Relaxed point defects in CKB4N3 (P-6m2)

Each is one defect in a periodic cell, named by the atoms that it adds and removes. Nearby atoms may have rearranged, and its site needn't be the most stable one. Unless it was free, the lattice is the bulk crystal's, which may come from another functional.

One N vacancy (B32C8K8N23, net moment 1 μB), relaxed in r2SCAN:
71
Lattice="5.1192 8.8667 0 5.1192 -8.8667 0 0 0 -11.3131" pbc="T T T"
K 3.163 -4.782 -8.474
K 5.882 -0.44 -8.46
K 0.807 -0.035 -8.478
K 2.994 3.752 -8.478
B 5.076 -7.359 -5.657
N 6.357 -6.626 -5.657
B 3.807 -5.153 -5.657
B 6.352 -5.15 -5.657
N 5.076 -4.413 -5.657
C 7.639 -4.41 -5.657
B 2.517 -2.924 -5.657
B 5.077 -2.931 -5.657
B 7.643 -2.923 -5.657
N 3.797 -2.192 -5.657
N 6.361 -2.189 -5.657
N 8.916 -2.192 -5.657
B 1.244 -0.727 -5.657
B 3.792 -0.721 -5.657
B 6.367 -0.721 -5.657
B 8.912 -0.724 -5.657
N 2.516 0.019 -5.657
C 5.08 0.023 -5.657
N 7.635 0.019 -5.657
C 10.199 0.023 -5.657
B 2.52 1.5 -5.657
B 5.08 1.51 -5.657
B 7.636 1.502 -5.657
N 3.801 2.245 -5.657
N 6.356 2.241 -5.657
N 8.919 2.244 -5.657
B 3.811 3.719 -5.657
B 6.35 3.716 -5.657
N 5.078 4.454 -5.657
C 7.64 4.456 -5.657
B 5.076 5.936 -5.657
N 6.36 6.675 -5.657
K 5.882 -0.44 -2.853
K 3.163 -4.782 -2.839
K 0.807 -0.035 -2.835
K 2.994 3.752 -2.835
B 5.015 -7.252 0
B 6.228 -5.151 0
B 3.697 -5.09 0
N 4.977 -4.387 0
C 7.527 -4.416 0
B 2.424 -2.869 0
B 4.991 -2.891 0
B 7.546 -2.899 0
N 6.275 -2.153 0
N 3.71 -2.146 0
N 8.826 -2.14 0
B 1.161 -0.676 0
B 3.715 -0.676 0
B 6.29 -0.676 0
B 8.843 -0.652 0
N 2.425 0.074 0
C 5.001 0.068 0
N 7.561 0.075 0
C 10.148 0.123 0
B 2.47 1.529 0
B 5.002 1.554 0
B 7.558 1.556 0
N 3.708 2.297 0
N 6.273 2.293 0
N 8.848 2.316 0
B 3.725 3.765 0
B 6.256 3.769 0
N 4.982 4.506 0
C 7.538 4.515 0
B 4.986 5.988 0
N 6.268 6.733 0
